Relaxed structures: GaAs0.9375Sb0.0625/In0.125Ga0.875As0.875P0.125 on AlAs(001)

Each layer is strained to the substrate's lattice, and an alloy is one quasirandom cell.

Bulk In0.125Ga0.875As0.875P0.125, strained in its (001) plane (14 As, 14 Ga, 2 In and 2 P atoms), relaxed in r2SCAN+rVV10:
32
Lattice="8.0115 0 0 0 8.0115 0 0 0 11.3811" pbc="T T T"
Ga 4.037 0.03 0.694
Ga 4.025 3.979 0.697
Ga 7.996 4.023 0.73
In 7.996 7.991 0.723
As 2.011 4 2.121
As 6.002 4.017 2.147
As 2.106 0.008 2.205
As 5.915 8.011 2.23
Ga 2.018 2.028 3.589
Ga 5.993 2.024 3.584
Ga 2.027 5.985 3.579
Ga 5.987 5.995 3.572
As 4.012 2.023 5.014
As 8.003 2.011 4.991
As 4.026 5.985 4.994
As 7.991 6 4.969
Ga 4.063 4.016 6.419
Ga 7.945 4.012 6.423
Ga 4.021 7.996 6.381
Ga 7.989 8.003 6.388
As 2.015 4.082 7.726
As 5.997 0.009 7.837
P 5.983 3.997 7.814
As 2.005 7.93 7.753
Ga 5.947 2.063 9.23
Ga 5.99 5.949 9.184
Ga 2.023 5.987 9.215
In 2.065 2.016 9.265
As 8.007 5.91 10.57
P 4.11 2.01 10.743
As 7.909 2.101 10.655
As 4.015 6.003 10.658

A superlattice of the two layers (45 As, 45 Ga, 3 In, 2 P and 1 Sb atoms), relaxed in r2SCAN:
96
Lattice="8.0115 0 0 0 8.0115 0 0 0 34.1556" pbc="T T T"
Ga 4.002 0.002 0.741
Ga 0.008 4.011 0.733
Ga 0.006 8.009 0.73
Ga 4 4.007 0.781
As 6.01 8.008 2.145
As 1.994 4.009 2.17
As 6.018 4.011 2.157
As 2.003 8.01 2.155
Ga 2.007 2.001 3.563
Ga 6.004 2.001 3.554
Ga 2 6.012 3.578
Ga 6.011 6.011 3.572
As 8.009 2.002 4.946
As 4.008 2.003 4.983
As 4.007 6.01 4.99
As 8.01 6.012 4.99
Ga 4.006 0.002 6.404
Ga 8.009 0.026 6.369
Ga 4.006 4.005 6.405
Ga 8.01 3.983 6.371
As 1.98 0.021 7.795
As 6.029 0.021 7.796
As 1.982 3.986 7.8
As 6.027 3.986 7.802
Ga 1.909 6.012 9.167
Ga 6.1 6.012 9.167
Ga 1.994 2 9.251
Ga 6.015 2 9.251
As 4.005 1.99 10.664
As 8.009 2 10.68
Sb 4.005 6.02 10.662
As 8.009 6.011 10.675
Ga 8.009 0.003 12.107
Ga 4.006 3.914 12.137
Ga 8.009 4.002 12.099
Ga 4.005 0.088 12.185
As 2.007 3.985 13.52
As 6.001 3.985 13.527
As 1.985 0.017 13.561
As 6.024 0.018 13.565
Ga 2.022 5.988 14.933
Ga 5.984 5.99 14.941
Ga 1.997 2.02 14.968
Ga 6.011 2.018 14.979
As 0.002 5.914 16.303
As 3.998 2.001 16.397
As 0.004 2.089 16.351
As 3.999 6.01 16.395
Ga 3.995 0.001 17.831
Ga 0.003 4.012 17.821
Ga 4 4.005 17.819
In 0.013 7.995 17.833
As 6.007 4.002 19.232
As 5.918 0.004 19.316
As 2.002 4.011 19.253
As 2.095 8.007 19.361
Ga 2.017 2.033 20.715
Ga 5.993 2.02 20.688
Ga 2.017 5.978 20.725
Ga 5.994 5.992 20.661
As 4.017 2.025 22.128
As 7.998 2.013 22.107
As 4.039 5.983 22.104
As 7.978 5.998 22.093
Ga 4.069 4.017 23.534
Ga 7.941 4.01 23.543
Ga 4.026 7.996 23.494
Ga 7.984 8.006 23.505
As 2.017 4.082 24.843
P 5.984 3.995 24.934
As 2.007 7.932 24.865
As 5.997 0.012 24.956
Ga 5.949 2.065 26.35
Ga 5.992 5.949 26.298
Ga 2.026 5.99 26.33
In 2.065 2.015 26.386
As 8.007 5.911 27.684
As 7.908 2.102 27.781
As 4.02 6.004 27.772
P 4.116 2.013 27.861
Ga 4.051 0.031 29.189
Ga 4.034 3.982 29.196
Ga 7.997 4.029 29.231
In 7.988 7.986 29.225
As 2.019 4.002 30.612
As 2.114 0.01 30.679
As 6.004 4.026 30.658
As 5.913 8.002 30.749
Ga 2.023 2.021 32.066
Ga 5.994 2.029 32.088
Ga 2.041 5.997 32.054
Ga 5.98 5.991 32.113
As 0.008 2.006 33.472
As 4.002 2.027 33.511
As 0.017 6.01 33.461
As 3.994 5.989 33.522
